Relaxed structures from a DFT study of the C54 TiSi2(001) / 11.9 C atoms per nm² / C54 TiSi2(001) junction

They can include metastable forms and reference structures, such as a clean host or a free molecule. Learned potentials proposed many of the starting structures, and made any amorphous part.

The stack (C7Si60Ti30), relaxed in r2SCAN under constraints:
97
Lattice="8.2279 0 0 -4.1139 7.1682 0 0 0 36" pbc="T T F"
Ti 2.057 1.195 6.5
Si 4.834 1.195 6.5
Si 7.508 1.195 6.5
Ti -2.057 3.584 6.5
Si 0.72 3.584 6.5
Si 3.394 3.584 6.5
Si -3.394 5.973 6.5
Si -0.72 5.973 6.5
Ti 2.057 5.973 6.5
Ti 0 0 8.63
Si 2.777 0 8.63
Si 5.451 0 8.63
Si -1.337 2.389 8.63
Si 1.337 2.389 8.63
Ti 4.114 2.389 8.63
Ti 0 4.779 8.63
Si 2.777 4.779 8.63
Si 5.451 4.779 8.63
Si 0.74 1.18 10.747
Si -0.732 3.609 10.744
Si 3.39 1.198 10.804
Ti 6.177 1.196 10.783
Ti 2.056 3.582 10.788
Si 4.829 3.579 10.785
Ti -2.063 5.976 10.765
Si 0.725 5.979 10.781
Si 3.389 5.97 10.78
Ti 0.016 2.391 12.808
Si 1.348 0.028 12.9
Ti 4.143 0.012 12.945
Si 5.435 2.402 12.906
Si -1.337 4.779 12.874
Si 1.317 4.792 12.905
Ti 4.089 4.779 12.919
Si 2.785 7.151 12.916
Si 2.822 2.386 12.974
Si -0.673 1.22 14.911
Si 0.776 3.496 14.914
Si -0.866 5.999 14.978
Si -3.394 6.054 14.971
Ti -2.031 3.558 15.114
Ti 2.057 5.941 15.143
Si 4.999 1.063 15.165
Ti 2.034 1.195 15.183
Si 3.198 3.713 15.217
C 4.394 2.577 16.008
C -0.263 4.575 15.996
C 5.768 0.226 16.739
C 2.965 4.755 16.939
Ti 3.824 7.029 17.145
C 1.487 1.21 17.225
C 5.211 3.055 17.164
Si 6.159 1.688 17.981
Ti 3.241 2.238 18.043
Ti -0.991 4.55 18.003
Si 4.483 4.517 18.063
Si 1.538 4.582 18.092
Si 0.482 6.846 18.112
Si 0.379 2.32 18.196
Si -1.84 7.012 18.192
C 3.297 6.949 19.33
Si -1.636 3.321 20.239
Ti -3.009 5.806 20.186
Ti 5.341 0.934 20.312
Si 2.538 1.003 20.321
Ti 1.175 3.377 20.328
Si 3.941 3.372 20.253
Si -0.178 5.742 20.314
Si 2.394 5.671 20.323
Si -0.044 1.083 20.388
Si 4.568 2.174 22.437
Ti 3.239 4.545 22.436
Si -2.199 4.568 22.378
Si -3.661 6.945 22.446
Ti -0.876 6.96 22.448
Ti -0.893 2.191 22.456
Si 1.92 2.174 22.463
Si 0.42 4.576 22.456
Si 1.918 6.933 22.451
Ti 1.182 0.979 24.588
Si 3.959 0.979 24.588
Si 6.633 0.979 24.588
Si -0.155 3.368 24.588
Si 2.519 3.368 24.588
Ti 5.296 3.368 24.588
Si -1.595 5.757 24.588
Ti 1.182 5.757 24.588
Si 3.959 5.757 24.588
Si 0.462 2.173 26.718
Ti 3.239 2.173 26.718
Si 6.016 2.173 26.718
Ti -0.875 4.563 26.718
Si 1.902 4.563 26.718
Si 4.576 4.563 26.718
Si -2.212 6.952 26.718
Si 0.462 6.952 26.718
Ti 3.239 6.952 26.718

The stack (C7Si64Ti32), relaxed in r2SCAN under constraints:
103
Lattice="8.2279 0 0 -4.1139 7.1682 0 0 0 36" pbc="T T F"
Ti 2.057 1.195 6.5
Si 4.834 1.195 6.5
Si 7.508 1.195 6.5
Ti -2.057 3.584 6.5
Si 0.72 3.584 6.5
Si 3.394 3.584 6.5
Si -3.394 5.973 6.5
Si -0.72 5.973 6.5
Ti 2.057 5.973 6.5
Ti 0 0 8.63
Si 2.777 0 8.63
Si 5.451 0 8.63
Si -1.337 2.389 8.63
Si 1.337 2.389 8.63
Ti 4.114 2.389 8.63
Ti 0 4.779 8.63
Si 2.777 4.779 8.63
Si 5.451 4.779 8.63
Si 0.72 1.204 10.753
Si 3.387 1.194 10.773
Ti 6.168 1.193 10.791
Si -0.735 3.594 10.774
Ti 2.058 3.587 10.769
Si 4.847 3.581 10.794
Ti -2.052 5.965 10.765
Si 0.736 5.971 10.767
Si 3.39 5.974 10.792
Si 1.335 0.035 12.848
Ti -0.028 2.365 12.88
Si 2.818 2.418 12.894
Si 5.459 2.389 12.947
Si -1.331 4.791 12.922
Si 1.334 4.786 12.897
Ti 4.127 4.786 12.94
Ti 0.01 7.156 12.895
Si 2.787 7.152 12.95
Si 0.809 3.492 14.923
Ti 2.087 1.252 14.968
Si -3.348 6.138 15.004
Si -0.844 6.092 15.049
Si 4.766 1.12 15.063
Si -0.635 1.165 15.105
Ti -2.079 3.635 15.131
Si 3.321 3.588 15.091
Ti 2.001 5.901 15.112
C -0.063 4.704 16.046
Si 6.219 0.479 16.965
Si 1.191 1.2 17.202
Ti 4.281 2.405 17.184
C 5.526 4.038 17.343
Si 4.557 5.645 17.285
Ti 1.816 3.966 17.414
Si -0.877 3.897 17.519
C 2.663 5.926 17.5
C 0.095 2.412 18.09
C 5.567 1.285 18.519
C -2.749 6.901 18.496
C 3.179 2.944 18.786
Si 7.1 1.808 19.531
Ti 5.51 4.107 19.603
Ti 1.516 6.497 19.576
Si 0.043 4.359 19.716
Si -1.263 6.518 19.663
Si 4.197 1.698 19.768
Ti 1.432 1.816 19.781
Si 4.115 6.789 19.862
Si 2.605 4.209 19.954
Si 6.228 0.618 21.826
Ti -0.686 3.002 21.79
Si 4.82 2.978 21.811
Si -1.994 5.405 21.774
Si 0.698 0.629 21.923
Ti 3.44 0.603 21.874
Si 2.102 2.977 21.949
Si 0.692 5.438 21.887
Ti 3.497 5.409 21.868
Si 0.048 1.828 23.996
Si 2.731 1.796 24.02
Ti 5.504 1.807 23.978
Si -1.402 4.19 23.967
Ti 1.396 4.2 24.009
Si 4.205 4.183 23.99
Ti -2.709 6.572 23.992
Si 0.063 6.584 24.001
Si 2.714 6.596 23.98
Si 2.114 0.612 26.139
Si 4.788 0.612 26.139
Ti 7.565 0.612 26.139
Si 0.674 3.001 26.139
Ti 3.451 3.001 26.139
Si 6.228 3.001 26.139
Ti -0.663 5.391 26.139
Si 2.114 5.391 26.139
Si 4.788 5.391 26.139
Ti 1.394 1.807 28.269
Si 4.171 1.807 28.269
Si 6.845 1.807 28.269
Si 0.057 4.196 28.269
Si 2.731 4.196 28.269
Ti 5.508 4.196 28.269
Si -1.383 6.585 28.269
Ti 1.394 6.585 28.269
Si 4.171 6.585 28.269

The stack (C7Si58Ti29), relaxed in r2SCAN under constraints:
94
Lattice="8.2279 0 0 -4.1139 7.1682 0 0 0 36" pbc="T T F"
Ti 2.057 1.195 6.5
Si 4.834 1.195 6.5
Si 7.508 1.195 6.5
Ti -2.057 3.584 6.5
Si 0.72 3.584 6.5
Si 3.394 3.584 6.5
Si -3.394 5.973 6.5
Si -0.72 5.973 6.5
Ti 2.057 5.973 6.5
Ti 0 0 8.63
Si 2.777 0 8.63
Si 5.451 0 8.63
Si -1.337 2.389 8.63
Si 1.337 2.389 8.63
Ti 4.114 2.389 8.63
Ti 0 4.779 8.63
Si 2.777 4.779 8.63
Si 5.451 4.779 8.63
Si 0.718 1.198 10.753
Si 3.385 1.208 10.771
Ti 6.164 1.202 10.79
Si -0.743 3.593 10.774
Ti 2.06 3.578 10.785
Si 4.852 3.578 10.776
Ti -2.052 5.966 10.794
Si 0.73 5.956 10.768
Si 3.393 5.974 10.766
Si 1.347 0.065 12.882
Ti 0.014 2.4 12.88
Si 2.804 2.374 12.934
Ti 4.095 4.749 12.886
Si 1.312 4.769 12.912
Ti -0.001 7.161 12.866
Si 2.793 7.153 12.875
Si 5.432 2.408 12.97
Si -1.311 4.754 12.958
Si -3.218 5.918 14.858
Si 4.942 1.054 15.011
Si 7.387 1.292 14.959
Si 0.805 3.481 15.047
Si -0.8 6.11 15.048
Si 3.259 3.668 15.091
Ti 2.107 5.982 15.086
Ti 1.991 1.222 15.189
Ti 6.144 3.573 15.338
C 4.105 2.325 16.04
C 4.092 7.073 15.965
C 0.075 4.826 16.053
Si 3.49 5.769 17.246
Ti -0.318 1.435 17.494
C 1.656 1.67 17.523
Si 0.89 5.675 17.455
Ti -2.218 6.699 17.576
Si 3.51 1.66 17.676
C 5.071 4.834 17.703
Si 5.677 3.084 17.934
C -0.121 7.071 18.164
C 1.469 4.75 18.936
Ti 1.616 2.399 19.594
Si -4.015 7.079 19.735
Si -1.121 2.332 19.796
Ti 1.516 7.079 19.846
Si 4.339 2.318 19.888
Ti -2.614 4.786 19.898
Si -1.109 7.052 19.86
Si 2.975 4.924 20.013
Si 0.012 4.56 20.064
Ti -0.472 1.173 22.019
Si 2.308 1.206 21.952
Si 4.938 1.176 22.024
Si 0.924 3.525 22.025
Si -1.813 3.557 22.025
Ti 3.658 3.568 22.018
Si -3.267 6.018 22.027
Ti -0.482 5.977 22.063
Si 2.261 5.977 22.057
Si 0.25 2.382 24.183
Si 2.924 2.382 24.183
Ti 5.701 2.382 24.183
Si -1.19 4.771 24.183
Ti 1.587 4.771 24.183
Si 4.364 4.771 24.183
Ti -2.527 7.161 24.183
Si 0.25 7.161 24.183
Si 2.924 7.161 24.183
Si 0.867 1.187 26.313
Ti 3.644 1.187 26.313
Si 6.421 1.187 26.313
Ti -0.47 3.577 26.313
Si 2.307 3.577 26.313
Si 4.981 3.577 26.313
Si -1.807 5.966 26.313
Si 0.867 5.966 26.313
Ti 3.644 5.966 26.313

The stack (C7Si66Ti33), relaxed in r2SCAN under constraints:
106
Lattice="8.2279 0 0 -4.1139 7.1682 0 0 0 36" pbc="T T F"
Ti 2.057 1.195 6.5
Si 4.834 1.195 6.5
Si 7.508 1.195 6.5
Ti -2.057 3.584 6.5
Si 0.72 3.584 6.5
Si 3.394 3.584 6.5
Si -3.394 5.973 6.5
Si -0.72 5.973 6.5
Ti 2.057 5.973 6.5
Ti 0 0 8.63
Si 2.777 0 8.63
Si 5.451 0 8.63
Si -1.337 2.389 8.63
Si 1.337 2.389 8.63
Ti 4.114 2.389 8.63
Ti 0 4.779 8.63
Si 2.777 4.779 8.63
Si 5.451 4.779 8.63
Si 0.729 1.201 10.763
Si 3.387 1.193 10.758
Ti 6.166 1.194 10.788
Si -0.732 3.577 10.768
Ti 2.061 3.591 10.777
Si 4.854 3.576 10.799
Ti -2.056 5.971 10.774
Si 0.723 5.966 10.764
Si 3.389 5.973 10.785
Si 1.298 0.008 12.883
Ti 0.008 2.393 12.905
Si 2.79 2.385 12.876
Si -1.325 4.744 12.884
Si 1.375 4.827 12.911
Ti 4.114 4.778 12.942
Si 2.766 7.131 12.921
Ti -0.008 7.162 12.877
Si 5.468 2.365 12.976
Si 0.752 3.669 14.907
Si -1.037 6.104 14.922
Si -0.694 1.215 15.039
Ti 2.076 1.24 15.018
Si 3.623 3.389 14.967
Si 4.844 1.028 15.111
Si -3.465 6.123 15.083
Ti -1.995 3.564 15.235
Ti 2.104 5.924 15.194
C -0.203 4.903 16.02
C 2.137 3.292 16.171
C -0.736 2.185 16.729
Si 1.881 0.094 17.285
Ti 3.721 2.075 17.26
Ti 0.332 6.609 17.293
Si 1.029 2.257 17.468
Si -0.751 3.988 17.606
C 2.352 6.515 17.596
Si 6.213 1.256 17.664
Si 5.031 4.172 17.671
Ti 2.336 4.383 18.035
Si 4.098 6.243 18.125
C 3.216 0.415 18.578
C 4.097 3.248 19.139
C 6.467 1.778 19.384
Ti 2.274 1.863 19.934
Ti -1.935 4.149 20.13
Si 0.745 4.414 20.082
Si -0.568 6.59 20.144
Ti 2.231 6.709 20.123
Si -0.234 1.701 20.329
Si 4.914 1.95 20.324
Si -3.241 6.598 20.296
Si 3.354 4.428 20.383
Si 1.52 0.714 22.331
Ti 4.248 0.672 22.332
Ti 0.161 3.115 22.343
Si 2.901 3.054 22.335
Si 1.459 5.477 22.311
Si 7.038 0.703 22.376
Si 5.63 3.075 22.367
Si -1.193 5.45 22.353
Ti 4.264 5.468 22.419
Si 0.88 1.895 24.483
Si 3.535 1.886 24.48
Ti 6.322 1.891 24.506
Si -0.581 4.282 24.487
Ti 2.211 4.283 24.471
Si 4.996 4.266 24.502
Ti -1.906 6.674 24.488
Si 0.886 6.671 24.481
Si 3.525 6.685 24.499
Ti 0.147 0.701 26.635
Si 2.924 0.701 26.635
Si 5.598 0.701 26.635
Si -1.19 3.09 26.635
Si 1.484 3.09 26.635
Ti 4.261 3.09 26.635
Si -2.63 5.48 26.635
Ti 0.147 5.48 26.635
Si 2.924 5.48 26.635
Si -0.573 1.896 28.765
Ti 2.204 1.896 28.765
Si 4.981 1.896 28.765
Ti -1.91 4.285 28.765
Si 0.867 4.285 28.765
Si 3.541 4.285 28.765
Si -3.247 6.674 28.765
Si -0.573 6.674 28.765
Ti 2.204 6.674 28.765

One of the parted halves (C4Si30Ti15), relaxed in r2SCAN with the first 18 atoms held:
49
Lattice="8.2279 0 0 -4.1139 7.1682 0 0 0 36" pbc="T T F"
Ti 2.057 1.195 6.5
Si 4.834 1.195 6.5
Si 7.508 1.195 6.5
Ti -2.057 3.584 6.5
Si 0.72 3.584 6.5
Si 3.394 3.584 6.5
Si -3.394 5.973 6.5
Si -0.72 5.973 6.5
Ti 2.057 5.973 6.5
Ti 0 0 8.63
Si 2.777 0 8.63
Si 5.451 0 8.63
Si -1.337 2.389 8.63
Si 1.337 2.389 8.63
Ti 4.114 2.389 8.63
Ti 0 4.779 8.63
Si 2.777 4.779 8.63
Si 5.451 4.779 8.63
Si 0.738 1.18 10.784
Si 3.407 1.165 10.788
Ti 6.179 1.2 10.76
Si -0.754 3.609 10.78
Ti 2.04 3.584 10.777
Si 4.813 3.607 10.794
Ti -2.068 5.974 10.751
Si 0.728 5.979 10.789
Si 3.376 5.96 10.771
Si 1.382 0.017 12.91
Ti 0.01 2.383 12.873
Si 2.803 2.385 12.902
Si 5.466 2.383 12.89
Si 1.29 4.745 12.931
Si -1.342 4.789 12.876
Si 2.785 7.16 12.88
Ti 4.07 4.788 13.001
Ti 0.031 7.147 13.013
Si 7.548 1.108 14.917
Ti 2.053 5.957 14.963
Ti 2.205 1.047 15.094
Si 4.994 1.498 15.147
Si 3.158 3.371 15.137
Si 0.735 3.525 15.058
Ti -2.105 3.708 15.063
C 4.241 4.794 15.207
C 0.176 7.048 15.226
Si 4.542 6.405 15.941
C -0.497 4.239 16.175
Si -0.809 5.976 16.277
C -2.221 6.95 16.722

One of the parted halves (C3Si30Ti15), relaxed in r2SCAN with the first 18 atoms held:
48
Lattice="8.2279 0 0 -4.1139 7.1682 0 0 0 36" pbc="T T F"
Si 0.591 1.208 24.291
Ti 3.368 1.208 24.291
Si 6.145 1.208 24.291
Ti -0.746 3.598 24.291
Si 2.031 3.598 24.291
Si 4.705 3.598 24.291
Si -2.083 5.987 24.291
Si 0.591 5.987 24.291
Ti 3.368 5.987 24.291
Ti 1.311 0.014 26.421
Si 4.088 0.014 26.421
Si 6.762 0.014 26.421
Si -0.026 2.403 26.421
Si 2.648 2.403 26.421
Ti 5.425 2.403 26.421
Si -1.466 4.792 26.421
Ti 1.311 4.792 26.421
Si 4.088 4.792 26.421
C 7.48 1.208 17.415
C 3.366 3.598 17.415
C -0.748 5.987 17.415
Si 4.205 0.268 17.842
Si 2.526 2.149 17.842
Si 0.091 2.657 17.842
Si -1.588 4.539 17.841
Si 4.204 5.047 17.843
Si 2.527 6.928 17.841
Ti 1.309 0.014 17.931
Ti 5.423 2.403 17.931
Ti 1.31 4.792 17.931
Ti 7.48 1.208 19.932
Ti 3.367 3.598 19.932
Ti -0.747 5.987 19.932
Si 2.02 1.218 20.05
Si 4.713 1.198 20.051
Si 0.599 3.588 20.05
Si 6.135 3.608 20.05
Si 2.02 5.997 20.05
Si 4.713 5.977 20.051
Si 2.652 0.001 22.129
Si 8.195 0.026 22.128
Si 4.082 2.416 22.128
Si 6.766 2.391 22.129
Si -0.032 4.805 22.128
Si 2.652 4.78 22.129
Ti 5.424 0.014 22.173
Ti 1.31 2.403 22.172
Ti 5.424 4.793 22.173

One of the parted halves (C4Si36Ti18), relaxed in r2SCAN with the first 18 atoms held:
58
Lattice="8.2279 0 0 -4.1139 7.1682 0 0 0 36" pbc="T T F"
Ti 2.057 1.195 6.5
Si 4.834 1.195 6.5
Si 7.508 1.195 6.5
Ti -2.057 3.584 6.5
Si 0.72 3.584 6.5
Si 3.394 3.584 6.5
Si -3.394 5.973 6.5
Si -0.72 5.973 6.5
Ti 2.057 5.973 6.5
Ti 0 0 8.63
Si 2.777 0 8.63
Si 5.451 0 8.63
Si -1.337 2.389 8.63
Si 1.337 2.389 8.63
Ti 4.114 2.389 8.63
Ti 0 4.779 8.63
Si 2.777 4.779 8.63
Si 5.451 4.779 8.63
Si 0.738 1.197 10.777
Si 3.378 1.188 10.783
Ti 6.173 1.194 10.767
Si -0.732 3.58 10.781
Ti 2.06 3.585 10.769
Si 4.853 3.574 10.778
Ti -2.059 5.973 10.769
Si 0.732 5.981 10.787
Si 3.377 5.977 10.772
Ti 4.111 0.009 12.938
Si 6.888 0.001 12.912
Ti 0.003 2.386 12.918
Si 2.793 2.421 12.913
Si 5.446 2.372 12.919
Si -1.348 4.77 12.917
Si 1.349 4.783 12.928
Ti 4.114 4.779 12.898
Si -2.791 7.141 12.914
Ti 2.056 1.179 15.02
Si 7.521 1.155 15.04
Si 3.414 3.547 15.026
Si 0.688 3.601 15.049
Si -3.367 5.972 15.045
Si 4.76 1.254 15.099
Ti 6.168 3.549 15.14
Si -0.675 5.921 15.061
Ti 2.057 6.002 15.147
Si 0.592 1.112 17.054
Si 3.409 1.133 17.203
Ti 6.166 1.196 17.213
C 6.154 3.423 17.346
Si -0.306 3.478 17.314
Ti 2.142 3.713 17.251
Ti -2.139 5.778 17.295
C 2.138 5.869 17.344
Si 0.352 6.081 17.315
C 3.426 2.555 18.32
Si 3.562 6.514 18.298
Si 4.747 3.718 18.428
C 4.828 5.426 18.876

One of the parted halves (C3Si24Ti12), relaxed in r2SCAN with the first 18 atoms held:
39
Lattice="8.2279 0 0 -4.1139 7.1682 0 0 0 36" pbc="T T F"
Si 0.591 1.208 24.291
Ti 3.368 1.208 24.291
Si 6.145 1.208 24.291
Ti -0.746 3.598 24.291
Si 2.031 3.598 24.291
Si 4.705 3.598 24.291
Si -2.083 5.987 24.291
Si 0.591 5.987 24.291
Ti 3.368 5.987 24.291
Ti 1.311 0.014 26.421
Si 4.088 0.014 26.421
Si 6.762 0.014 26.421
Si -0.026 2.403 26.421
Si 2.648 2.403 26.421
Ti 5.425 2.403 26.421
Si -1.466 4.792 26.421
Ti 1.311 4.792 26.421
Si 4.088 4.792 26.421
C 5.426 0.015 19.534
C 1.311 2.405 19.534
C 5.426 4.795 19.534
Si 2.147 0.955 19.965
Ti 7.481 1.209 20.048
Si 4.584 1.461 19.964
Si 6.26 3.344 19.964
Ti 3.367 3.598 20.048
Si 0.469 3.851 19.964
Si 2.146 5.733 19.964
Ti -0.747 5.988 20.049
Si 4.584 6.241 19.962
Ti 5.424 0.014 22.061
Ti 1.309 2.404 22.061
Ti 5.423 4.793 22.061
Si 2.65 0.03 22.165
Si 4.084 2.387 22.164
Si 6.764 2.42 22.164
Si -0.03 4.777 22.164
Si 2.651 4.809 22.164
Si 4.084 7.166 22.163

One of the parted halves (C2Si30Ti15), relaxed in r2SCAN with the first 18 atoms held:
47
Lattice="8.2279 0 0 -4.1139 7.1682 0 0 0 36" pbc="T T F"
Ti 2.057 1.195 6.5
Si 4.834 1.195 6.5
Si 7.508 1.195 6.5
Ti -2.057 3.584 6.5
Si 0.72 3.584 6.5
Si 3.394 3.584 6.5
Si -3.394 5.973 6.5
Si -0.72 5.973 6.5
Ti 2.057 5.973 6.5
Ti 0 0 8.63
Si 2.777 0 8.63
Si 5.451 0 8.63
Si -1.337 2.389 8.63
Si 1.337 2.389 8.63
Ti 4.114 2.389 8.63
Ti 0 4.779 8.63
Si 2.777 4.779 8.63
Si 5.451 4.779 8.63
Ti 6.171 1.195 10.747
Si 0.743 1.199 10.804
Si 3.37 1.191 10.804
Si -0.697 3.549 10.791
Ti 2.067 3.588 10.767
Si 4.85 3.57 10.758
Ti -2.067 5.97 10.768
Si 0.698 6.008 10.791
Si 3.378 5.987 10.758
Si 2.813 2.441 12.94
Si 5.479 2.392 12.868
Si -1.339 4.768 12.886
Si 1.341 4.789 12.885
Ti 4.115 4.779 12.871
Si -2.812 7.116 12.942
Si 2.75 7.166 12.867
Ti 4.073 0.017 13
Ti 0.043 2.372 12.999
Ti 2.058 1.195 14.979
Ti -1.839 3.459 15.003
Ti 1.844 6.097 15.003
Si 7.445 0.868 15.074
Si 4.897 1.523 15.078
Si 3.481 3.671 15.112
Si 0.981 3.815 15.121
Si -0.986 5.746 15.122
Si 4.745 5.886 15.114
C 4.023 0.05 15.449
C 0.097 2.337 15.449

One of the parted halves (C5Si30Ti15), relaxed in r2SCAN with the first 18 atoms held:
50
Lattice="8.2279 0 0 -4.1139 7.1682 0 0 0 36" pbc="T T F"
Si 0.591 1.208 24.291
Ti 3.368 1.208 24.291
Si 6.145 1.208 24.291
Ti -0.746 3.598 24.291
Si 2.031 3.598 24.291
Si 4.705 3.598 24.291
Si -2.083 5.987 24.291
Si 0.591 5.987 24.291
Ti 3.368 5.987 24.291
Ti 1.311 0.014 26.421
Si 4.088 0.014 26.421
Si 6.762 0.014 26.421
Si -0.026 2.403 26.421
Si 2.648 2.403 26.421
Ti 5.425 2.403 26.421
Si -1.466 4.792 26.421
Ti 1.311 4.792 26.421
Si 4.088 4.792 26.421
C 5.771 3.706 16.157
C 4.172 6.442 16.476
Si 4.364 4.701 16.556
Si -0.939 4.442 16.667
Si 2.686 6.932 17.357
Si 4.31 0.206 17.733
C 3.331 3.753 17.697
C -0.895 5.933 17.722
Si 2.527 2.157 17.792
Ti 5.357 2.545 17.764
Si 0.203 2.567 17.839
Ti -2.646 7.037 17.816
C 7.087 1.423 17.972
Ti 1.284 4.785 17.963
Ti 3.344 3.604 19.914
Ti -0.701 5.985 19.921
Si 2.03 1.247 20.011
Si 4.628 1.187 20.015
Ti 7.482 1.22 19.971
Si 0.556 3.582 20.038
Si 2.066 5.972 20.014
Si 4.724 6.014 20.029
Si 6.114 3.6 20.055
Si 2.653 0 22.123
Ti 5.432 0.018 22.14
Si 8.218 0.01 22.136
Si 4.086 2.426 22.131
Si 6.736 2.41 22.139
Si -0.025 4.799 22.145
Si 2.644 4.782 22.134
Ti 1.305 2.402 22.165
Ti 5.419 4.796 22.161

One of the parted halves (C4Si30Ti15), relaxed in r2SCAN with the first 18 atoms held:
49
Lattice="8.2279 0 0 -4.1139 7.1682 0 0 0 36" pbc="T T F"
Ti 2.057 1.195 6.5
Si 4.834 1.195 6.5
Si 7.508 1.195 6.5
Ti -2.057 3.584 6.5
Si 0.72 3.584 6.5
Si 3.394 3.584 6.5
Si -3.394 5.973 6.5
Si -0.72 5.973 6.5
Ti 2.057 5.973 6.5
Ti 0 0 8.63
Si 2.777 0 8.63
Si 5.451 0 8.63
Si -1.337 2.389 8.63
Si 1.337 2.389 8.63
Ti 4.114 2.389 8.63
Ti 0 4.779 8.63
Si 2.777 4.779 8.63
Si 5.451 4.779 8.63
Ti 6.168 1.198 10.749
Si 0.72 1.208 10.794
Si 3.386 1.171 10.786
Si -0.707 3.566 10.787
Ti 2.05 3.591 10.776
Si 4.849 3.571 10.764
Ti -2.059 5.968 10.776
Si 0.703 5.986 10.797
Si 3.378 5.987 10.765
Si 6.849 0.022 12.886
Si 2.795 2.418 12.898
Si 5.442 2.375 12.884
Si -1.334 4.707 12.851
Si 1.371 4.84 12.893
Ti 4.12 4.785 12.867
Si -2.792 7.133 12.94
Ti 4.093 0.02 13.01
Ti 0.041 2.379 12.991
Si 3.366 3.569 14.938
Ti 2.053 1.203 14.969
Si 4.763 5.973 15.034
Si 7.496 0.865 15.12
Si 5.027 1.474 15.146
Ti -1.907 3.594 15.063
Ti 1.869 6.015 15.074
C 3.903 0.112 15.239
C 0.002 2.492 15.202
Si 1.226 3.58 15.959
C -2.266 5.238 16.179
Si -0.622 5.881 16.291
C 0.922 5.131 16.706

One of the parted halves (C3Si30Ti15), relaxed in r2SCAN with the first 18 atoms held:
48
Lattice="8.2279 0 0 -4.1139 7.1682 0 0 0 36" pbc="T T F"
Si 0.591 1.208 24.291
Ti 3.368 1.208 24.291
Si 6.145 1.208 24.291
Ti -0.746 3.598 24.291
Si 2.031 3.598 24.291
Si 4.705 3.598 24.291
Si -2.083 5.987 24.291
Si 0.591 5.987 24.291
Ti 3.368 5.987 24.291
Ti 1.311 0.014 26.421
Si 4.088 0.014 26.421
Si 6.762 0.014 26.421
Si -0.026 2.403 26.421
Si 2.648 2.403 26.421
Ti 5.425 2.403 26.421
Si -1.466 4.792 26.421
Ti 1.311 4.792 26.421
Si 4.088 4.792 26.421
C 7.479 1.208 17.415
C 3.365 3.597 17.415
C -0.749 5.987 17.415
Si 4.204 0.267 17.843
Si 2.526 2.149 17.841
Si 0.09 2.657 17.842
Si -1.588 4.538 17.842
Si 4.204 5.046 17.842
Si 2.525 6.928 17.842
Ti 1.309 0.013 17.931
Ti 5.423 2.402 17.932
Ti 1.308 4.792 17.932
Ti 7.48 1.208 19.932
Ti 3.366 3.597 19.932
Ti -0.748 5.986 19.932
Si 2.021 1.217 20.05
Si 4.713 1.197 20.051
Si 0.599 3.587 20.05
Si 6.135 3.607 20.051
Si 2.021 5.996 20.05
Si 4.713 5.976 20.05
Si 2.653 0.001 22.129
Si 8.196 0.026 22.128
Si 4.082 2.415 22.128
Si 6.767 2.39 22.129
Si -0.032 4.805 22.128
Si 2.653 4.78 22.129
Ti 5.424 0.013 22.173
Ti 1.31 2.403 22.173
Ti 5.424 4.792 22.173

One of the parted halves (C4Si36Ti18), relaxed in r2SCAN with the first 18 atoms held:
58
Lattice="8.2279 0 0 -4.1139 7.1682 0 0 0 36" pbc="T T F"
Ti 2.057 1.195 6.5
Si 4.834 1.195 6.5
Si 7.508 1.195 6.5
Ti -2.057 3.584 6.5
Si 0.72 3.584 6.5
Si 3.394 3.584 6.5
Si -3.394 5.973 6.5
Si -0.72 5.973 6.5
Ti 2.057 5.973 6.5
Ti 0 0 8.63
Si 2.777 0 8.63
Si 5.451 0 8.63
Si -1.337 2.389 8.63
Si 1.337 2.389 8.63
Ti 4.114 2.389 8.63
Ti 0 4.779 8.63
Si 2.777 4.779 8.63
Si 5.451 4.779 8.63
Si 0.734 1.197 10.773
Si 3.377 1.191 10.773
Ti 6.169 1.195 10.768
Si -0.732 3.577 10.781
Ti 2.057 3.59 10.768
Si 4.852 3.587 10.779
Ti -2.059 5.967 10.764
Si 0.73 5.976 10.79
Si 3.371 5.972 10.776
Si 6.878 0 12.921
Ti 0 2.392 12.934
Si 2.794 2.406 12.889
Si 5.456 2.381 12.933
Si -1.349 4.777 12.916
Si 1.341 4.776 12.933
Ti 4.117 4.78 12.906
Si -2.798 7.143 12.886
Ti -0.003 7.167 12.936
Ti 2.059 1.186 14.993
Si 0.774 3.584 15.043
Si 3.42 3.582 15.04
Si -0.786 5.934 15
Si -0.657 1.147 15.072
Si 4.762 1.236 15.108
Ti 6.17 3.56 15.125
Si -3.454 6.024 15.051
Ti 2.064 5.99 15.158
Si 0.661 1.296 17.104
Si 3.379 1.244 17.179
Ti 6.15 1.199 17.207
Ti -1.948 5.844 17.248
Si 4.484 3.491 17.269
C -1.961 3.632 17.336
Ti 1.979 3.745 17.275
Si 3.815 5.916 17.336
C 2.069 6.193 17.367
Si -0.462 3.077 18.214
C -0.68 7.014 18.327
Si 0.66 5.879 18.446
C 0.737 4.172 18.881

One of the parted halves (C3Si24Ti12), relaxed in r2SCAN with the first 18 atoms held:
39
Lattice="8.2279 0 0 -4.1139 7.1682 0 0 0 36" pbc="T T F"
Si 0.591 1.208 24.291
Ti 3.368 1.208 24.291
Si 6.145 1.208 24.291
Ti -0.746 3.598 24.291
Si 2.031 3.598 24.291
Si 4.705 3.598 24.291
Si -2.083 5.987 24.291
Si 0.591 5.987 24.291
Ti 3.368 5.987 24.291
Ti 1.311 0.014 26.421
Si 4.088 0.014 26.421
Si 6.762 0.014 26.421
Si -0.026 2.403 26.421
Si 2.648 2.403 26.421
Ti 5.425 2.403 26.421
Si -1.466 4.792 26.421
Ti 1.311 4.792 26.421
Si 4.088 4.792 26.421
C 5.421 0.015 19.535
C 1.307 2.404 19.534
C 5.421 4.794 19.535
Si 2.148 0.958 19.964
Ti 7.478 1.21 20.049
Si 4.585 1.464 19.964
Si 6.261 3.347 19.964
Ti 3.364 3.599 20.049
Si 0.47 3.853 19.965
Si 2.147 5.735 19.964
Ti -0.75 5.989 20.049
Si 4.584 6.243 19.964
Ti 5.423 0.015 22.061
Ti 1.309 2.405 22.061
Ti 5.423 4.794 22.062
Si 2.649 0.031 22.164
Si 4.083 2.389 22.164
Si 6.763 2.421 22.164
Si -0.031 4.778 22.164
Si 2.649 4.81 22.164
Si 4.083 7.167 22.164
